Relaxed surfaces of PdRhO2 (R-3m)

Miller indices refer to the conventional cell with roughly a = 3.0 Å, c = 18.0 Å. A slab's termination, or an adsorbate's site, needn't be the most stable one. Unless it was free, the lattice is the bulk crystal's, which may come from another functional.

A (01-12) slab (6 O, 3 Pd and 3 Rh atoms), relaxed in RPBE:
12
Lattice="3.1012 0 0 0 6.3587 0 0 0 20.6381" pbc="T T F"
O 0 2.914 7.241
Rh 1.551 1.753 7.746
Pd 0 4.78 7.929
O 0 0.449 8.297
O 1.551 2.132 9.757
Rh 0 0.911 10.319
Pd 1.551 4.09 10.319
O 1.551 6.048 10.881
O 0 1.373 12.341
Pd 0 3.401 12.709
Rh 1.551 0.069 12.892
O 0 5.266 13.397

A (01-12) slab with O added as an adsorbate (13 O, 6 Pd and 6 Rh atoms), relaxed in RPBE with the first 14 atoms held:
25
Lattice="6.2023 0 0 0 6.3587 0 0 0 20.6381" pbc="T T F"
O 0 2.914 5.991
O 3.101 2.914 5.991
Rh 1.551 1.753 6.496
Rh 4.652 1.753 6.496
Pd 0 4.78 6.679
Pd 3.101 4.78 6.679
O 0 0.449 7.047
O 3.101 0.449 7.047
O 1.551 2.132 8.507
O 4.652 2.132 8.507
Rh 0 0.911 9.069
Rh 3.101 0.911 9.069
Pd 1.551 4.09 9.069
Pd 4.652 4.09 9.069
O 1.551 6.05 9.638
O 4.652 6.056 9.657
O 0.003 1.396 11.069
O 3.098 1.396 11.069
Pd 3.129 3.415 11.435
Pd 6.175 3.415 11.435
Rh 1.551 0.097 11.637
Rh 4.652 0.143 11.807
O 0 5.282 12.121
O 3.102 5.282 12.121
O 4.652 1.084 13.309

A (01-12) slab with O added as an adsorbate (13 O, 6 Pd and 6 Rh atoms), relaxed in RPBE with the first 14 atoms held:
25
Lattice="6.2023 0 0 0 6.3587 0 0 0 20.6381" pbc="T T F"
O 0 2.914 5.991
O 3.101 2.914 5.991
Rh 1.551 1.753 6.496
Rh 4.652 1.753 6.496
Pd 0 4.78 6.679
Pd 3.101 4.78 6.679
O 0 0.449 7.047
O 3.101 0.449 7.047
O 1.551 2.132 8.507
O 4.652 2.132 8.507
Rh 0 0.911 9.069
Rh 3.101 0.911 9.069
Pd 1.551 4.09 9.069
Pd 4.652 4.09 9.069
O 4.652 6.049 9.628
O 1.551 6.043 9.662
O 3.127 1.366 11.074
O 6.176 1.366 11.074
Pd 3.11 3.409 11.526
Pd 6.193 3.409 11.526
Rh 4.652 0.044 11.632
Rh 1.551 0.121 11.651
O 0.008 5.314 12.185
O 3.093 5.314 12.185
O 1.551 2.915 12.652

A (01-12) slab with Cl added as an adsorbate (1 Cl, 12 O, 6 Pd and 6 Rh atoms), relaxed in RPBE with the first 14 atoms held:
25
Lattice="6.2023 0 0 0 6.3587 0 0 0 20.6381" pbc="T T F"
O 0 2.914 5.991
O 3.101 2.914 5.991
Rh 1.551 1.753 6.496
Rh 4.652 1.753 6.496
Pd 0 4.78 6.679
Pd 3.101 4.78 6.679
O 0 0.449 7.047
O 3.101 0.449 7.047
O 1.551 2.132 8.507
O 4.652 2.132 8.507
Rh 0 0.911 9.069
Rh 3.101 0.911 9.069
Pd 1.551 4.09 9.069
Pd 4.652 4.09 9.069
O 1.551 6.037 9.64
O 4.652 6.055 9.64
O 0.003 1.397 11.072
O 3.099 1.397 11.073
Pd 0.015 3.432 11.425
Pd 3.087 3.432 11.425
Rh 4.652 0.094 11.644
Rh 1.551 0.145 11.704
O 3.112 5.288 12.122
O 6.192 5.288 12.122
Cl 1.55 1.146 13.785

A (01-12) slab with Cl added as an adsorbate (1 Cl, 12 O, 6 Pd and 6 Rh atoms), relaxed in RPBE with the first 14 atoms held:
25
Lattice="6.2023 0 0 0 6.3587 0 0 0 20.6381" pbc="T T F"
O 0 2.914 5.991
O 3.101 2.914 5.991
Rh 1.551 1.753 6.496
Rh 4.652 1.753 6.496
Pd 0 4.78 6.679
Pd 3.101 4.78 6.679
O 0 0.449 7.047
O 3.101 0.449 7.047
O 1.551 2.132 8.507
O 4.652 2.132 8.507
Rh 0 0.911 9.069
Rh 3.101 0.911 9.069
Pd 1.551 4.09 9.069
Pd 4.652 4.09 9.069
O 1.551 6.05 9.634
O 4.652 6.039 9.651
O 0.02 1.391 11.066
O 3.082 1.391 11.066
Pd 0.031 3.424 11.504
Pd 3.07 3.424 11.504
Rh 1.551 0.084 11.631
Rh 4.652 0.12 11.635
O 0.007 5.32 12.16
O 3.094 5.32 12.16
Cl 4.652 2.706 13.366

A (01-12) slab (12 O, 6 Pd and 6 Rh atoms), relaxed in r2SCAN:
24
Lattice="3.0363 0 0 0 6.2785 0 0 0 28.0798" pbc="T T F"
O 0 2.908 7.232
Rh 1.518 1.746 7.725
Pd 0 4.74 7.933
O 0 0.455 8.288
O 1.518 2.155 9.687
Rh 0 0.942 10.242
Pd 1.518 4.08 10.252
O 1.518 6 10.811
O 0 1.423 12.227
Rh 1.518 0.205 12.78
Pd 0 3.34 12.782
O 0 5.259 13.334
O 1.518 0.691 14.745
Pd 1.518 2.609 15.298
Rh 0 5.745 15.299
O 1.518 4.526 15.853
O 0 6.228 17.269
Pd 0 1.869 17.828
Rh 1.518 5.008 17.838
O 0 3.794 18.393
O 1.518 5.494 19.792
Pd 1.518 1.209 20.147
Rh 0 4.203 20.355
O 1.518 3.041 20.848

A (10-11) slab (24 O, 12 Pd and 12 Rh atoms), relaxed in r2SCAN:
48
Lattice="3.0363 0 0 0 12.1845 0 0 0 29.9529" pbc="T T F"
O 1.518 3.182 7.14
O 0 10.334 7.554
Pd 0 0.164 7.775
Rh 0 2.66 8.12
Rh 1.518 9.461 8.463
O 1.518 2.341 9.5
O 0 8.487 9.498
Pd 1.518 0.406 9.971
Pd 0 6.524 9.997
O 0 4.563 10.082
O 1.518 10.586 10.13
Rh 1.518 3.652 11.006
Rh 0 9.702 11.1
O 0 2.75 12.052
O 1.518 8.827 12.112
Pd 0 0.782 12.394
Pd 1.518 6.855 12.406
O 1.518 4.876 12.644
O 0 10.982 12.698
Rh 0 3.993 13.656
Rh 1.518 10.09 13.69
O 1.518 3.122 14.685
O 0 9.191 14.686
Pd 1.518 1.15 14.981
Pd 0 7.212 14.972
O 0 5.24 15.268
O 1.518 11.356 15.267
Rh 1.518 4.369 16.297
Rh 0 10.456 16.262
O 0 3.486 17.309
O 1.518 9.564 17.255
Pd 0 1.507 17.547
Pd 1.518 7.58 17.559
O 0 11.72 17.84
O 1.518 5.612 17.901
Rh 0 4.71 18.947
Rh 1.518 10.845 18.852
O 0 9.961 19.823
O 1.518 3.799 19.871
Pd 1.518 1.838 19.956
Pd 0 7.956 19.982
O 0 6.021 20.453
O 1.518 12.059 20.455
Rh 0 11.086 21.49
Rh 1.518 5.702 21.833
Pd 1.518 8.198 22.178
O 1.518 10.213 22.399
O 0 5.18 22.813

A (11-20) slab (14 O, 7 Pd and 7 Rh atoms), relaxed in r2SCAN:
28
Lattice="5.259 0 0 1.753 6.0288 0 0 0 23.4489" pbc="T T F"
O 5.212 1.952 7.25
Rh 3.506 3.014 7.197
O 1.8 4.077 7.25
Pd 0 0 7.535
Rh 0.877 3.014 8.635
Pd 2.63 0 8.697
O 2.614 1.998 8.671
O 4.398 4.031 8.671
O 5.253 1.993 10.214
Rh 3.506 3.014 10.204
O 1.759 4.036 10.214
Pd 0 0 10.267
Pd 2.63 0 11.724
O 2.635 2.003 11.724
Rh 0.877 3.014 11.724
O 4.377 4.026 11.724
Pd 0 0 13.182
O 5.253 1.993 13.235
Rh 3.506 3.014 13.245
O 1.759 4.036 13.235
Pd 2.63 0 14.752
O 2.614 1.998 14.778
Rh 0.877 3.014 14.813
O 4.398 4.031 14.778
Pd 0 0 15.914
O 5.212 1.952 16.199
O 1.8 4.077 16.199
Rh 3.506 3.014 16.251

A (11-23) slab (28 O, 14 Pd and 14 Rh atoms), relaxed in r2SCAN:
56
Lattice="7.6065 0 0 1.5464 8.5968 0 0 0 24.6453" pbc="T T F"
O 1.943 3.685 7.379
Rh 8.354 5.39 7.377
O 7.109 6.917 7.516
Pd 3.652 4.239 8.151
Pd 8.439 8.201 8.198
O 0.85 0.799 8.428
O 5.451 4.93 8.497
Rh 0.727 2.768 8.599
Rh 5.472 6.931 8.611
O 3.645 0.314 8.852
O 8.176 4.702 9.16
Pd 5.141 1.385 9.504
Pd 2.132 5.818 9.708
O 6.711 2.583 9.904
O 3.757 6.949 9.864
Rh 2.016 0.346 9.993
Rh 6.491 4.6 10.143
O 1.779 2.338 10.301
O 6.332 6.608 10.391
Pd 3.341 3.432 10.846
Pd 7.93 7.749 10.883
O 0.391 0.271 11.307
O 4.894 4.545 11.379
Rh 7.787 2.267 11.566
Rh 4.721 6.564 11.607
O 4.543 8.562 11.782
O 7.557 4.267 11.87
Pd 4.586 1.07 12.262
Pd 1.537 5.391 12.384
O 6.172 2.194 12.776
O 3.126 6.495 12.864
Rh 2.948 8.494 13.038
Rh 5.943 4.194 13.079
O 1.229 1.916 13.267
O 5.732 6.19 13.338
Pd 2.782 3.029 13.799
Pd 7.346 7.309 13.763
O 4.343 4.123 14.344
O 8.943 8.45 14.255
Rh 7.238 1.861 14.503
O 7.018 3.877 14.741
Rh 4.107 6.115 14.652
O 3.913 8.108 14.781
Pd 3.991 0.643 14.937
Pd 0.982 5.076 15.141
O 5.554 1.759 15.486
O 2.477 6.147 15.794
Rh 5.396 3.693 16.046
Rh 2.198 8.126 16.034
O 0.672 1.531 16.149
O 5.273 5.662 16.217
Pd 6.837 6.857 16.447
Pd 2.471 2.222 16.495
O 8.167 8.141 17.129
Rh 5.375 1.071 17.268
O 4.18 2.776 17.266
